Relaxed surfaces of AlSiRu2 (Fm-3m)

Miller indices refer to the conventional cell with roughly a = 5.9 Å. A slab's termination, or an adsorbate's site, needn't be the most stable one. Unless it was free, the lattice is the bulk crystal's, which may come from another functional.

A (110) slab (7 Al, 14 Ru and 7 Si atoms), relaxed in r2SCAN:
28
Lattice="4.1501 0 0 0 5.8692 0 0 0 26.8704" pbc="T T F"
Al 0 0 7.135
Ru 2.075 1.494 7.243
Ru 2.075 4.375 7.243
Si 0 2.935 7.325
Si 2.075 0 9.235
Ru 0 1.454 9.316
Al 2.075 2.935 9.283
Ru 0 4.415 9.316
Al 0 0 11.381
Ru 2.075 1.465 11.354
Si 0 2.935 11.357
Ru 2.075 4.404 11.354
Si 2.075 0 13.435
Ru 0 1.471 13.435
Al 2.075 2.935 13.435
Ru 0 4.398 13.435
Al 0 0 15.489
Ru 2.075 1.465 15.516
Si 0 2.935 15.514
Ru 2.075 4.404 15.516
Si 2.075 0 17.636
Ru 0 1.454 17.554
Al 2.075 2.935 17.588
Ru 0 4.415 17.554
Si 0 2.935 19.546
Ru 2.075 1.494 19.627
Ru 2.075 4.375 19.627
Al 0 0 19.735

A (331) slab (16 Al, 32 Ru and 16 Si atoms), relaxed in r2SCAN:
64
Lattice="8.3003 0 0 2.0751 9.045 0 0 0 25.1919" pbc="T T F"
Al 2.072 8.952 7.293
Ru 4.137 7.61 7.66
Ru 8.31 7.601 7.661
Si 6.225 6.222 8.008
Si 2.074 6.275 8.028
Ru 4.138 4.821 8.243
Ru 8.312 4.81 8.247
Al 6.225 3.337 8.447
Al 2.075 3.312 8.457
Ru 8.295 1.852 8.84
Ru 4.155 1.861 8.901
Si 2.082 0.423 9.282
Si 6.219 0.419 9.281
Ru 6.226 8.118 9.559
Ru 2.073 8.099 9.668
Al 4.152 6.662 9.951
Al 8.298 6.66 9.951
Ru 2.081 5.225 10.27
Ru 6.219 5.228 10.27
Si 4.148 3.789 10.501
Si 8.302 3.828 10.532
Ru 2.065 2.389 10.877
Ru 6.234 2.394 10.871
Al 4.15 0.974 11.237
Al 8.3 0.989 11.227
Ru 4.158 8.581 11.612
Ru 8.293 8.581 11.622
Si 6.222 7.145 11.901
Si 2.079 7.113 11.956
Ru 4.154 5.704 12.289
Ru 8.296 5.708 12.28
Al 2.075 4.286 12.595
Al 6.226 4.283 12.597
Ru 4.146 2.865 12.903
Ru 8.305 2.861 12.912
Si 6.222 1.456 13.236
Si 2.078 1.424 13.291
Ru 2.083 9.033 13.57
Ru 6.218 9.033 13.58
Al 4.15 7.595 13.955
Al 8.3 7.58 13.965
Ru 2.066 6.175 14.321
Ru 6.235 6.18 14.315
Si 8.298 4.741 14.66
Si 4.152 4.78 14.691
Ru 2.081 3.341 14.922
Ru 6.22 3.344 14.922
Al 4.148 1.907 15.241
Al 8.303 1.909 15.241
Ru 6.227 0.47 15.523
Ru 2.074 0.451 15.633
Si 6.218 8.145 15.91
Si 2.081 8.15 15.911
Ru 4.145 6.708 16.291
Ru 8.306 6.717 16.352
Al 2.075 5.232 16.745
Al 6.225 5.257 16.735
Ru 4.162 3.748 16.949
Ru 8.289 3.759 16.944
Si 2.075 2.347 17.184
Si 6.226 2.294 17.164
Ru 4.163 0.959 17.532
Ru 8.29 0.968 17.531
Al 8.304 8.662 17.899

A (210) slab (16 Al, 32 Ru and 16 Si atoms), relaxed in r2SCAN:
64
Lattice="5.8692 0 0 0 13.1239 0 0 0 24.9191" pbc="T T F"
Ru 1.478 1.888 7.387
Ru 4.391 1.888 7.387
Al 2.935 6.329 7.897
Al 0 13.092 7.886
Si 2.935 0.053 8.059
Si 0 6.291 8.078
Ru 1.442 4.482 8.514
Ru 4.427 4.482 8.514
Ru 1.504 11.199 8.576
Ru 4.365 11.199 8.576
Al 0 9.246 9.042
Si 0 2.523 9.207
Al 2.935 2.553 9.248
Si 2.935 9.299 9.256
Ru 1.482 7.289 9.67
Ru 4.387 7.289 9.67
Ru 1.455 0.617 9.964
Ru 4.414 0.617 9.964
Si 2.935 5.208 10.411
Al 0 5.252 10.45
Si 0 11.779 10.497
Al 2.935 11.791 10.564
Ru 1.456 3.277 11.156
Ru 4.413 3.277 11.156
Ru 1.443 9.836 11.166
Ru 4.426 9.836 11.166
Al 2.935 7.886 11.733
Si 2.935 1.297 11.847
Si 0 7.89 11.771
Al 0 1.3 11.873
Ru 1.472 5.947 12.361
Ru 4.397 5.947 12.361
Ru 1.462 12.427 12.558
Ru 4.407 12.427 12.558
Al 2.935 3.95 13.046
Si 0 3.952 13.073
Si 2.935 10.483 13.148
Al 0 10.487 13.186
Ru 1.478 1.973 13.763
Ru 4.391 1.973 13.763
Ru 1.492 8.537 13.753
Ru 4.377 8.537 13.753
Al 0 6.582 14.355
Si 2.935 6.595 14.422
Si 0 0.041 14.508
Al 2.935 13.122 14.469
Ru 1.48 4.633 14.955
Ru 4.39 4.633 14.955
Ru 1.453 11.084 15.25
Ru 4.417 11.084 15.25
Al 0 2.696 15.671
Si 2.935 2.727 15.712
Si 0 9.074 15.663
Al 2.935 9.128 15.877
Ru 1.43 7.175 16.343
Ru 4.439 7.175 16.343
Ru 1.492 0.767 16.405
Ru 4.377 0.767 16.405
Si 2.935 12.083 16.841
Si 0 5.197 16.86
Al 2.935 5.282 17.034
Al 0 12.044 17.022
Ru 1.457 3.362 17.532
Ru 4.412 3.362 17.532

A (311) slab (14 Al, 28 Ru and 14 Si atoms), relaxed in r2SCAN with the first 22 atoms held:
56
Lattice="7.1882 0 0 2.3961 7.9469 0 0 0 26.8074" pbc="T T F"
Si 5.99 0.361 11.192
Si 7.188 4.335 11.192
Ru 3.594 1.084 11.634
Ru 4.792 5.057 11.634
Al 1.198 1.806 12.076
Al 2.396 5.78 12.076
Ru 5.99 2.529 12.519
Ru 7.188 6.502 12.519
Si 3.594 3.251 12.961
Si 4.792 7.224 12.961
Ru 0 0 13.404
Ru 1.198 3.973 13.404
Al 4.792 0.722 13.846
Al 5.99 4.696 13.846
Ru 2.396 1.445 14.288
Ru 3.594 5.418 14.288
Si 7.188 2.167 14.731
Si 8.386 6.141 14.731
Ru 4.792 2.89 15.173
Ru 5.99 6.863 15.173
Al 2.396 3.612 15.616
Al 3.594 7.586 15.616
Ru 1.192 1.792 7.365
Si 6.061 2.507 7.827
Si 6.968 6.566 7.938
Ru 3.6 3.201 8.162
Ru 4.727 7.268 8.185
Al 7.123 0.019 8.523
Al 1.199 3.974 8.515
Ru 5.991 4.678 8.927
Ru 4.781 0.741 8.953
Si 2.377 1.457 9.429
Si 3.643 5.386 9.385
Ru 8.421 6.128 9.82
Ru 7.176 2.174 9.929
Al 4.776 2.902 10.328
Al 5.967 6.864 10.333
Ru 2.384 3.631 10.76
Ru 3.568 7.579 10.766
Ru 6.002 0.387 16.017
Ru 7.185 4.309 16.017
Si 3.627 1.09 16.539
Si 4.812 5.035 16.513
Ru 2.419 5.771 16.871
Ru 1.146 1.822 17.034
Al 7.179 6.507 17.333
Al 5.943 2.557 17.479
Ru 3.552 3.283 17.885
Ru 4.763 7.217 17.853
Si 8.407 4.067 18.13
Si 2.413 7.843 18.121
Ru 6.066 4.738 18.643
Ru 4.926 0.639 18.655
Al 2.594 1.383 19.071
Al 3.581 5.427 19.153
Ru 8.392 6.149 19.426
